Relaxed structures from a DFT study of these cases:
- Al on Zn's site with added H near the interface of amorphous Al2O3 on amorphous InGaZn4O7
- Al on Zn's site near the interface of amorphous Al2O3 on amorphous InGaZn4O7

They can include metastable forms and reference structures, such as a clean host or a free molecule. Learned potentials proposed many of the starting structures, and made any amorphous part.

A periodic cell (Al52Ga11HIn11O155Zn44, charge +1), relaxed in r2SCAN:
274
Lattice="11 0 0 0 11 0 0 0 25.5228" pbc="T T T"
O 2.189 0.313 0.027
Zn 3.579 4.384 0.043
Al 3.627 1.349 0.052
Zn 0.553 1.318 0.159
O 5.523 3.881 0.166
O 8.574 7.767 0.187
Al 10.686 4.588 0.335
Zn 2.308 6.924 0.305
Zn 10.538 7.912 0.433
Zn 5.103 8.645 0.385
Ga 6.653 0.509 0.516
O 7.009 9.738 0.596
In 7.573 5.84 0.655
O 3.218 8.819 0.779
Zn 8.637 2.314 1.415
O 3.011 5.598 1.445
O 6.031 7.215 1.452
O 3.98 1.866 1.711
O 10.441 1.555 1.817
O 6.895 1.368 2.134
O 7.775 3.995 2.061
O 10.856 4.487 2.128
O 0.866 7.618 2.094
In 7.763 8.479 2.137
In 5.721 3.191 2.249
Zn 4.481 6.516 2.382
Zn 1.352 5.731 2.551
O 8.706 6.627 2.595
Zn 2.382 8.873 2.602
Zn 10.744 10.887 2.754
Ga 3.081 0.939 3.05
O 9.554 9.376 2.973
Zn 0.365 2.79 3.112
O 1.701 10.659 3.05
O 4.903 4.867 3.32
Zn 10.488 7.685 3.524
In 8.963 4.831 3.625
O 3.82 7.905 3.624
O 6.99 9.626 3.696
O 2.168 2.414 3.791
O 4.421 10.965 3.841
Zn 6.337 0.611 3.861
O 5.453 2.477 4.37
O 1.968 5.475 4.424
Zn 5.289 8.946 4.44
In 3.419 3.853 4.608
Ga 8.691 10.044 4.633
O 10.253 3.387 4.674
O 10.343 0.161 4.766
Zn 5.769 5.737 4.831
O 0.948 8.371 4.855
O 9.966 6.314 5.057
Zn 2.636 7.308 5.078
Zn 1.107 10.32 5.124
O 7.595 4.999 5.297
O 7.745 0.493 5.434
O 6.367 7.375 5.562
Zn 4.314 0.489 5.725
In 0.419 4.846 5.738
Zn 9.572 1.624 5.801
O 8.934 8.661 5.835
Ga 8.145 6.877 5.91
O 4.622 4.652 6.077
O 2.457 0.228 6.202
In 6.321 3.187 6.153
O 5.117 9.752 6.207
H 8.578 3.772 6.58
In 10.778 7.954 6.596
O 1.822 3.562 6.659
O 3.286 7.715 6.845
O 8.407 2.854 6.853
Zn 6.696 10.749 6.925
Zn 1.516 1.631 7.034
O 5.461 1.432 7.082
Zn 5.368 8.151 7.258
O 0.585 6.159 7.441
Zn 2.804 9.576 7.441
O 0.796 9.466 7.512
O 10.672 1.471 7.584
O 8.733 6.861 7.739
Zn 4.676 5.154 7.95
O 6.281 4.062 8.124
Zn 2.348 6.795 8.237
O 6.775 9.579 8.447
Ga 1.997 3.826 8.515
O 5.607 6.748 8.544
Zn 4.229 1.149 8.581
Zn 0.056 10.823 8.636
Zn 9.817 2.84 8.658
Zn 7.328 5.663 8.841
O 2.561 2.099 8.874
Zn 10.246 5.718 8.945
O 3.866 10.27 8.928
Zn 6.848 2.539 9.029
O 3.131 5.115 9.12
In 8.386 8.487 9.173
O 8.789 4.443 9.336
O 0.41 3.99 9.418
O 9.519 10.145 9.683
O 2.361 7.725 9.863
O 5.622 1.383 9.985
O 8.499 2.028 9.995
Zn 5.698 10.197 10.077
O 10.408 7.151 10.24
O 1.173 10.971 10.246
O 7.528 7.062 10.429
Zn 5.522 7.273 10.407
In 2.846 9.605 10.709
Ga 8.543 0.366 10.795
In 2.128 1.697 10.984
Ga 1.055 7.276 11.046
Ga 8.413 3.681 11.127
Zn 3.451 5.118 11.232
O 6.569 3.869 11.286
O 4.762 8.831 11.26
O 7.169 10.36 11.346
Zn 0.412 4.41 11.391
Zn 10.785 10.012 11.421
Ga 5.343 2.448 11.454
O 3.66 3.193 11.507
O 3.468 0.318 11.837
O 9.599 4.939 11.832
Zn 8.964 6.958 11.762
O 4.938 6.13 11.943
O 1.687 5.782 12.031
O 1.179 8.821 12.036
O 9.778 0.479 12.129
O 0.713 2.674 12.159
O 9.394 8.676 12.634
O 8.421 2.638 12.849
Zn 6.458 5.288 12.76
Zn 4.735 7.833 12.997
Zn 7.722 9.583 13.024
Ga 10.168 2.006 13.137
O 5.612 1.616 13.158
Al 4.094 0.517 13.446
O 7.992 6.233 13.59
Zn 0.001 8.59 13.69
Zn 9.658 5.28 13.795
O 2.997 7.525 13.864
Al 1.982 6.071 14.016
Ga 7.101 2.421 14.118
Zn 1.563 2.676 14.149
Zn 4.294 3.258 14.103
O 6.344 8.325 14.102
O 2.707 4.426 14.211
O 0.189 6.666 14.195
O 3.179 1.655 14.322
O 6.177 4.074 14.32
O 4.221 9.968 14.344
O 0.2 1.219 14.385
O 10.477 3.696 14.384
O 7.202 10.649 14.598
O 1.234 9.609 14.835
Al 2.852 8.9 14.947
Al 7.574 7.309 14.967
Al 5.789 9.764 15.26
Al 0.363 10.989 15.548
O 7.805 1.897 15.751
O 9.071 7.805 15.823
O 9.706 10.409 15.944
Al 8.129 0.187 15.97
O 4.327 5.702 15.997
O 1.777 6.005 15.951
Al 0.14 6.72 16.032
Al 10.733 3.76 16.106
Al 2.925 4.462 16.135
Al 5.882 4.781 16.057
O 1.472 3.256 16.244
O 4.589 3.255 16.155
O 6.811 6.376 16.224
O 5.322 0.16 16.552
O 10.08 5.404 16.564
O 3.184 8.397 16.593
O 6.4 8.91 16.699
O 7.381 4.151 16.98
Al 9.726 8.961 16.97
O 0.895 0.534 17.051
Al 4.827 1.786 17.102
O 0.325 8.185 17.07
O 9.837 2.851 17.248
Al 3.523 6.503 17.415
Al 1.605 1.997 17.521
Al 7.947 2.523 17.532
Al 8.536 5.363 17.537
O 7.736 0.047 17.72
Al 6.425 7.464 17.797
Al 1.916 8.647 17.834
O 3.275 1.539 17.933
O 3.047 4.74 17.917
Al 6.084 10.257 17.979
O 6.153 2.333 18.203
O 5.034 6.549 18.434
O 7.788 6.608 18.562
O 2.426 7.198 18.632
O 9.465 9.436 18.666
O 2.212 10.039 18.834
O 1.085 2.941 18.918
O 8.769 1.915 19.118
Al 10.189 3.076 19.108
O 9.173 4.583 19.091
O 5.974 8.825 19.073
Al 8.937 0.151 19.245
Al 3.323 0.347 19.246
O 5.083 0.136 19.324
Al 2.497 4.183 19.471
Al 5.737 3.103 19.717
O 3.935 3.115 20.099
O 6.456 4.695 20.056
O 1.136 5.293 20.074
Al 5.194 5.935 20.086
O 0.725 8.412 20.143
Al 9.997 8.509 20.062
Al 8.186 5.627 20.152
O 10.672 0.257 20.263
Al 2.023 6.961 20.338
Al 1.18 10.146 20.419
O 9.336 6.997 20.471
O 3.571 5.589 20.644
Al 5.038 8.652 20.572
O 7.748 10.807 20.558
O 2.445 0.429 20.789
Al 6.098 0.351 20.858
O 10.533 3.034 20.95
O 3.306 8.348 20.98
O 5.898 2.074 21.148
O 5.855 7.167 21.195
Al 0.572 4.364 21.43
O 9.518 9.193 21.648
Al 10.743 1.431 21.673
O 5.298 9.992 21.667
Al 4.25 2.639 21.845
O 8.367 5.552 22.029
O 2.188 3.763 22.061
O 1.83 6.644 22.146
Al 9.025 7.302 22.193
Al 8.4 10.489 22.23
O 0.956 10.066 22.359
O 9.233 1.131 22.527
Al 3.288 5.345 22.513
Al 2.354 0.319 22.58
Al 2.969 8.083 22.749
O 3.959 1.157 22.779
O 4.714 4.09 22.819
O 6.837 0.329 23.008
O 1.065 1.61 22.952
O 10.79 4.822 22.971
O 7.634 7.939 23.019
Al 5.972 7.229 23.089
O 4.207 6.843 23.171
Al 8.958 4.583 23.338
O 10.43 7.501 23.287
O 7.556 3.384 23.402
Al 10.616 9.319 23.375
Al 5.075 10.576 23.392
O 3.259 9.856 23.5
Al 7.901 1.665 23.555
Al 0.81 6.365 23.656
Al 1.647 3.264 23.781
O 8.965 9.956 23.902
Al 6.044 4.222 23.997
O 2.29 5.102 24.105
O 5.762 8.878 24.105
O 6.525 5.888 24.223
O 1.928 7.88 24.224
Al 7.706 8.896 24.562
O 3.015 2.734 24.776
Al 2.126 9.572 25.021
O 5.057 0.418 25.096
O 0.39 3.161 25.105
O 9.075 4.748 25.124
O 0.3 9.562 25.093
O 8.024 1.485 25.284
O 0.356 6.154 25.434

A periodic cell (Al52Ga11HIn11O155Zn44, charge +1), relaxed in r2SCAN:
274
Lattice="11 0 0 0 11 0 0 0 25.5228" pbc="T T T"
O 2.173 0.327 0.007
Al 3.615 1.361 0.041
Zn 3.559 4.4 0.044
Zn 0.549 1.339 0.19
O 5.515 3.908 0.169
O 8.553 7.753 0.18
Al 10.679 4.587 0.361
Zn 2.254 6.963 0.366
Zn 10.514 7.909 0.433
Zn 5.087 8.65 0.385
Ga 6.644 0.514 0.513
O 7.001 9.743 0.583
In 7.551 5.828 0.653
O 3.205 8.845 0.789
Zn 8.606 2.347 1.407
O 2.992 5.606 1.449
O 6.016 7.209 1.439
O 3.944 1.905 1.696
O 10.413 1.598 1.823
O 6.863 1.399 2.115
O 7.755 4.026 2.073
O 0.869 7.617 2.094
In 7.743 8.471 2.124
O 10.844 4.492 2.157
In 5.694 3.226 2.26
Zn 4.456 6.542 2.382
Zn 1.351 5.719 2.585
O 8.726 6.65 2.615
Zn 2.356 8.909 2.613
Zn 10.686 10.932 2.751
O 9.535 9.405 2.943
Ga 3.041 0.985 3.031
O 1.657 10.706 3.018
Zn 0.322 2.794 3.176
O 4.883 4.911 3.334
Zn 10.462 7.701 3.508
O 3.794 7.934 3.619
O 6.945 9.623 3.644
In 8.947 4.845 3.654
O 4.378 0.003 3.815
Zn 6.29 0.642 3.831
O 2.151 2.444 3.823
O 5.44 2.535 4.367
Zn 5.26 8.986 4.424
O 1.966 5.476 4.452
In 3.447 3.86 4.648
Ga 8.649 10.071 4.583
O 10.199 3.39 4.728
O 10.286 0.221 4.784
Zn 5.751 5.784 4.839
O 0.94 8.424 4.829
O 9.973 6.335 5.077
Zn 2.61 7.321 5.071
Zn 1.061 10.382 5.05
O 7.663 0.49 5.333
O 7.574 5.05 5.299
O 6.361 7.423 5.562
Zn 4.262 0.548 5.688
In 0.398 4.838 5.753
O 8.937 8.691 5.768
Zn 9.423 1.625 5.926
Ga 8.143 6.919 5.896
O 4.662 4.668 6.113
O 2.407 0.21 6.18
In 6.407 3.255 6.158
O 5.072 9.804 6.19
In 10.773 7.988 6.561
O 1.824 3.571 6.683
O 3.301 7.735 6.82
Zn 6.637 10.863 6.879
O 5.353 1.508 7.023
Zn 1.53 1.647 7.013
O 8.148 2.517 7.104
Zn 5.343 8.191 7.211
O 0.664 6.201 7.397
Zn 2.832 9.603 7.397
O 10.716 1.422 7.617
O 0.842 9.35 7.632
O 8.768 7.001 7.724
H 8.642 4.041 7.766
Zn 4.733 5.176 7.983
Zn 2.39 6.846 8.239
O 6.319 4.121 8.266
O 6.76 9.725 8.43
Ga 2.056 3.839 8.526
O 5.617 6.834 8.526
Zn 4.251 1.179 8.576
O 9.003 4.443 8.603
Zn 0.105 10.775 8.637
Zn 7.033 2.383 8.771
Zn 10.069 2.738 8.831
Zn 7.351 5.704 8.849
Zn 10.372 5.805 8.848
O 2.572 2.101 8.89
O 3.863 10.299 8.924
O 3.167 5.139 9.129
In 8.312 8.569 9.099
O 0.491 4.002 9.485
O 9.527 10.151 9.689
O 5.734 1.423 9.913
O 2.451 7.68 9.923
O 8.626 2.127 10.107
Zn 5.705 10.261 10.079
O 10.485 7.024 10.32
O 1.182 10.966 10.271
O 7.569 7.055 10.361
Zn 5.518 7.299 10.388
In 2.867 9.608 10.688
Ga 8.593 0.379 10.806
In 2.142 1.7 10.985
Ga 1.13 7.241 11.09
Zn 3.484 5.116 11.214
O 4.805 8.866 11.262
Ga 5.362 2.437 11.395
Ga 8.339 3.461 11.414
O 6.576 3.867 11.377
Zn 0.411 4.399 11.428
Zn 10.802 9.974 11.41
O 7.191 10.411 11.354
O 3.687 3.187 11.496
O 9.516 4.817 11.696
Zn 8.973 6.97 11.715
O 3.51 0.325 11.805
O 4.958 6.152 11.931
O 1.206 8.808 12.045
O 9.825 0.456 12.149
O 1.718 5.737 12.072
O 0.727 2.652 12.189
O 9.4 8.675 12.62
Zn 6.438 5.299 12.8
O 8.419 2.5 13.015
Zn 4.745 7.857 12.988
Zn 7.737 9.605 13.025
O 5.609 1.604 13.138
Ga 10.215 1.952 13.188
Al 4.109 0.502 13.427
O 8.024 6.232 13.551
Zn 9.681 5.278 13.729
Zn 0.008 8.584 13.684
O 3.013 7.511 13.864
Al 2 6.051 14.02
Zn 4.302 3.24 14.094
O 6.38 8.334 14.088
Ga 7.031 2.346 14.209
Zn 1.594 2.663 14.163
O 2.726 4.404 14.223
O 0.189 6.652 14.167
O 3.195 1.627 14.317
O 6.187 4.055 14.342
O 4.233 9.95 14.335
O 10.484 3.705 14.361
O 0.229 1.219 14.458
O 7.205 10.675 14.606
O 1.238 9.594 14.845
Al 7.599 7.3 14.948
Al 2.859 8.884 14.95
Al 5.799 9.761 15.261
Al 0.37 10.96 15.59
O 7.777 1.874 15.825
O 9.099 7.788 15.807
O 1.764 5.989 15.933
Al 8.123 0.165 16.013
O 4.323 5.689 16
Al 0.129 6.717 16.012
O 9.702 10.393 15.962
Al 10.735 3.757 16.093
Al 2.927 4.447 16.14
Al 5.882 4.777 16.067
O 1.472 3.24 16.244
O 4.593 3.237 16.16
O 6.807 6.377 16.192
O 5.323 0.149 16.559
O 10.081 5.397 16.555
O 3.188 8.383 16.595
O 6.412 8.903 16.694
O 7.377 4.158 16.996
Al 9.728 8.938 16.982
O 0.888 0.515 17.093
Al 4.831 1.776 17.121
O 0.331 8.171 17.069
O 9.835 2.861 17.246
Al 3.53 6.489 17.424
Al 1.604 1.987 17.532
Al 8.555 5.349 17.546
Al 7.944 2.536 17.56
O 7.73 0.005 17.753
Al 6.428 7.45 17.785
Al 1.92 8.633 17.841
O 3.274 1.528 17.94
O 3.039 4.731 17.918
Al 6.076 10.24 17.991
O 6.155 2.33 18.221
O 5.048 6.516 18.424
O 7.8 6.605 18.547
O 2.436 7.187 18.639
O 9.473 9.418 18.673
O 2.223 10.022 18.842
O 1.086 2.938 18.921
O 8.779 1.901 19.113
Al 10.197 3.067 19.11
O 9.173 4.572 19.099
O 5.947 8.802 19.065
O 5.084 0.13 19.332
Al 8.937 0.135 19.256
Al 3.323 0.337 19.255
Al 2.496 4.183 19.479
Al 5.734 3.1 19.733
O 3.933 3.113 20.1
O 6.461 4.692 20.063
O 1.13 5.291 20.077
Al 5.194 5.929 20.089
O 0.726 8.402 20.143
Al 9.999 8.499 20.072
Al 8.184 5.62 20.159
O 10.669 0.247 20.266
Al 2.023 6.956 20.345
Al 1.18 10.137 20.425
O 9.327 6.992 20.474
O 3.568 5.586 20.64
Al 5.027 8.647 20.576
O 7.744 10.796 20.566
O 2.438 0.425 20.793
Al 6.097 0.348 20.873
O 10.531 3.026 20.948
O 3.299 8.343 20.988
O 5.891 2.071 21.158
O 5.851 7.163 21.192
Al 0.567 4.359 21.432
Al 10.737 1.425 21.676
O 9.521 9.186 21.654
O 5.289 9.986 21.67
Al 4.234 2.638 21.851
O 8.37 5.545 22.036
O 2.188 3.757 22.053
O 1.825 6.641 22.15
Al 9.021 7.295 22.201
Al 8.396 10.478 22.236
O 0.95 10.063 22.364
O 9.225 1.125 22.525
Al 3.282 5.342 22.515
Al 2.343 0.319 22.586
O 3.951 1.151 22.779
O 4.709 4.091 22.814
Al 2.964 8.077 22.76
O 1.056 1.613 22.95
O 6.83 0.323 23.007
O 10.788 4.806 22.977
O 7.625 7.946 23.009
Al 5.967 7.227 23.087
O 4.204 6.837 23.168
O 10.428 7.491 23.291
O 7.548 3.381 23.403
Al 8.955 4.577 23.351
Al 10.611 9.311 23.38
Al 5.063 10.571 23.396
O 3.251 9.852 23.503
Al 7.894 1.661 23.553
Al 0.813 6.357 23.669
Al 1.636 3.27 23.781
O 8.961 9.949 23.905
Al 6.035 4.223 23.995
O 2.275 5.098 24.098
O 5.75 8.873 24.104
O 6.531 5.887 24.209
O 1.929 7.872 24.238
Al 7.693 8.894 24.561
O 3.021 2.746 24.754
Al 2.116 9.577 25.022
O 5.044 0.421 25.096
O 0.396 3.171 25.121
O 9.069 4.732 25.139
O 0.292 9.55 25.097
O 8.02 1.485 25.282
O 0.34 6.151 25.442

A periodic cell (Al52Ga11HIn11O155Zn44, charge +1), relaxed in r2SCAN:
274
Lattice="11 0 0 0 11 0 0 0 25.5228" pbc="T T T"
O 2.166 0.318 0.005
Al 3.613 1.344 0.041
Zn 3.555 4.41 0.038
Zn 0.542 1.34 0.17
O 5.548 3.962 0.165
O 8.508 7.668 0.209
Al 10.661 4.589 0.325
Zn 2.251 6.966 0.382
Zn 10.495 7.896 0.413
Zn 5.101 8.636 0.4
Ga 6.648 0.491 0.522
In 7.401 5.729 0.529
O 6.993 9.712 0.613
O 3.224 8.841 0.783
Zn 8.598 2.378 1.395
O 2.98 5.59 1.463
O 6.021 7.147 1.462
O 3.956 1.875 1.697
O 10.406 1.631 1.795
O 7.734 4.091 2.034
O 6.862 1.409 2.129
O 10.818 4.509 2.124
O 0.897 7.648 2.077
In 7.762 8.41 2.142
In 5.653 3.19 2.299
Zn 4.456 6.477 2.415
Zn 1.318 5.753 2.592
Zn 2.389 8.923 2.603
Zn 10.746 10.997 2.776
O 8.944 6.817 2.874
O 9.494 9.542 2.878
Ga 3.045 0.952 3.046
O 1.664 10.674 3.058
Zn 0.339 2.796 3.151
O 4.893 4.855 3.384
Zn 10.501 7.89 3.507
In 9.049 4.868 3.552
O 3.745 7.853 3.636
O 6.925 9.497 3.692
O 4.389 10.864 3.705
Zn 6.279 0.534 3.774
O 2.142 2.431 3.769
O 5.2 2.369 4.426
Zn 5.151 8.988 4.359
O 1.86 5.462 4.469
Ga 8.661 10.124 4.543
O 10.234 3.386 4.684
In 3.356 3.841 4.7
O 10.29 0.256 4.78
Zn 5.801 5.651 4.92
O 0.825 8.319 4.917
O 7.446 4.399 5.028
Zn 2.546 7.279 5.106
O 7.596 0.474 5.306
Zn 0.983 10.331 5.253
O 9.575 5.992 5.446
Zn 4.326 0.536 5.591
H 8.08 4.613 5.735
O 9.086 8.79 5.732
In 0.327 4.833 5.846
O 6.5 7.174 5.752
Zn 9.464 1.653 5.907
O 2.49 0.284 6.094
O 4.635 4.604 6.122
Ga 8.263 7.187 6.109
In 6.281 2.997 6.221
O 5.041 9.689 6.159
O 1.852 3.603 6.665
O 3.285 7.709 6.834
In 10.813 8.04 6.815
Zn 6.644 10.709 6.872
Zn 1.575 1.661 6.985
O 5.375 1.308 7.082
O 8.198 2.468 7.142
Zn 5.389 8.112 7.276
Zn 2.952 9.637 7.336
O 0.888 9.651 7.42
O 0.641 6.197 7.483
O 10.758 1.559 7.574
O 8.985 7.247 7.87
Zn 4.669 5.075 7.995
O 6.214 3.961 8.217
Zn 2.417 6.8 8.269
O 6.732 9.532 8.388
Zn 9.738 2.924 8.537
Ga 1.97 3.841 8.538
Zn 4.238 1.186 8.636
O 5.588 6.705 8.593
Zn 0.127 10.94 8.651
Zn 7.056 2.328 8.813
O 2.576 2.129 8.903
O 3.878 10.292 8.929
Zn 7.182 5.547 9.046
Zn 10.232 5.813 8.982
O 3.122 5.113 9.162
O 8.786 4.533 9.313
O 0.382 4.034 9.409
In 8.317 8.62 9.399
O 9.604 10.224 9.676
O 2.382 7.742 9.887
O 5.744 1.374 9.955
O 8.617 2.083 10.08
Zn 5.695 10.232 10.052
O 1.197 0.008 10.29
O 10.456 7.17 10.339
Zn 5.493 7.296 10.433
O 7.509 7.043 10.496
In 2.861 9.629 10.699
Ga 8.624 0.408 10.817
In 2.174 1.728 11.015
Ga 8.45 3.697 11.124
Ga 1.107 7.288 11.105
Zn 3.471 5.12 11.245
O 7.324 10.19 11.184
O 6.62 3.947 11.296
O 4.787 8.874 11.273
Ga 5.442 2.493 11.384
Zn 0.431 4.421 11.374
O 3.742 3.202 11.527
Zn 10.829 10.035 11.451
O 3.532 0.336 11.798
O 9.627 4.939 11.845
Zn 8.998 6.943 11.792
O 4.935 6.149 11.973
O 1.719 5.778 12.064
O 1.227 8.849 12.072
O 9.765 0.442 12.234
O 0.732 2.687 12.169
O 9.421 8.668 12.656
Zn 6.482 5.322 12.769
O 8.446 2.657 12.867
Zn 4.741 7.855 13.007
Zn 7.759 9.594 13.01
O 5.679 1.611 13.096
Ga 10.188 2.022 13.162
Al 4.156 0.537 13.406
O 8.018 6.234 13.612
Zn 0.022 8.593 13.709
Zn 9.68 5.28 13.809
O 3.011 7.537 13.882
Zn 4.311 3.289 14.038
Al 2.007 6.076 14.036
Ga 7.115 2.43 14.111
O 6.363 8.332 14.093
Zn 1.592 2.676 14.16
O 2.713 4.427 14.228
O 0.216 6.668 14.222
O 3.228 1.673 14.271
O 6.179 4.078 14.314
O 4.24 9.984 14.322
O 0.233 1.238 14.407
O 10.493 3.701 14.4
O 7.214 10.653 14.575
Al 2.866 8.927 14.944
O 1.245 9.625 14.851
Al 7.583 7.317 14.972
Al 5.8 9.765 15.242
Al 0.367 10.998 15.561
O 7.801 1.895 15.752
O 9.065 7.811 15.842
O 9.709 10.415 15.943
Al 8.13 0.186 15.962
Al 5.887 4.779 16.048
O 4.338 5.697 15.996
O 1.814 6.017 15.986
O 4.585 3.252 16.141
Al 10.744 3.759 16.119
Al 2.957 4.436 16.141
Al 0.17 6.716 16.055
O 6.815 6.375 16.221
O 1.483 3.251 16.256
O 5.328 0.162 16.538
O 10.097 5.407 16.579
O 3.195 8.421 16.591
O 6.397 8.91 16.685
O 7.385 4.15 16.975
Al 9.729 8.967 16.973
O 0.884 0.533 17.075
Al 4.824 1.786 17.087
O 0.33 8.195 17.073
O 9.837 2.848 17.253
Al 3.499 6.499 17.393
Al 1.601 1.996 17.535
Al 7.944 2.522 17.528
Al 8.536 5.367 17.531
O 7.734 0.041 17.715
Al 6.415 7.462 17.785
Al 1.923 8.659 17.825
O 3.274 1.532 17.925
O 3.058 4.73 17.923
Al 6.08 10.254 17.964
O 6.147 2.329 18.196
O 5.015 6.559 18.42
O 7.773 6.602 18.56
O 2.413 7.201 18.623
O 9.464 9.438 18.67
O 2.21 10.039 18.842
O 1.079 2.94 18.93
O 8.759 1.911 19.117
Al 10.178 3.072 19.11
O 9.165 4.582 19.09
O 5.971 8.826 19.061
Al 8.93 0.148 19.245
Al 3.319 0.349 19.246
O 5.077 0.127 19.319
Al 2.492 4.187 19.474
Al 5.725 3.093 19.712
O 6.438 4.688 20.049
O 3.921 3.098 20.089
O 1.12 5.296 20.07
Al 8.172 5.627 20.142
Al 5.177 5.931 20.062
Al 9.988 8.513 20.069
O 0.714 8.411 20.151
O 10.668 0.252 20.27
Al 2.004 6.965 20.328
Al 1.178 10.143 20.421
O 9.317 7.003 20.468
O 3.556 5.579 20.628
Al 5.02 8.652 20.55
O 7.748 10.799 20.567
Al 6.093 0.336 20.847
O 2.443 0.428 20.795
O 10.51 3.026 20.957
O 3.292 8.347 20.975
O 5.882 2.057 21.141
O 5.841 7.165 21.167
Al 0.556 4.359 21.421
Al 10.733 1.423 21.679
O 9.518 9.188 21.665
O 5.295 9.978 21.666
Al 4.224 2.613 21.825
O 2.171 3.756 22.044
O 8.367 5.535 22.015
O 1.817 6.645 22.14
Al 9.021 7.284 22.195
Al 8.385 10.468 22.245
O 0.951 10.059 22.368
O 9.232 1.105 22.548
Al 3.27 5.339 22.493
Al 2.343 0.311 22.586
Al 2.956 8.075 22.746
O 3.95 1.144 22.787
O 4.681 4.066 22.788
O 6.829 0.31 23.019
O 1.06 1.608 22.954
O 10.783 4.813 22.967
Al 5.951 7.231 23.044
O 7.623 7.924 23.01
O 4.194 6.833 23.145
Al 8.956 4.556 23.314
O 10.421 7.487 23.295
O 7.538 3.36 23.38
Al 10.603 9.307 23.374
Al 5.066 10.564 23.392
O 3.254 9.844 23.5
Al 7.891 1.645 23.56
Al 0.815 6.358 23.662
Al 1.647 3.265 23.773
Al 6.011 4.189 23.938
O 8.944 9.921 23.925
O 2.277 5.094 24.09
O 6.491 5.858 24.121
O 5.754 8.855 24.111
O 1.936 7.86 24.24
Al 7.682 8.855 24.572
O 3.03 2.745 24.767
Al 2.115 9.565 25.017
O 5.05 0.409 25.1
O 0.396 3.175 25.103
O 9.048 4.721 25.103
O 0.287 9.534 25.091
O 8.003 1.486 25.292
O 0.336 6.151 25.435
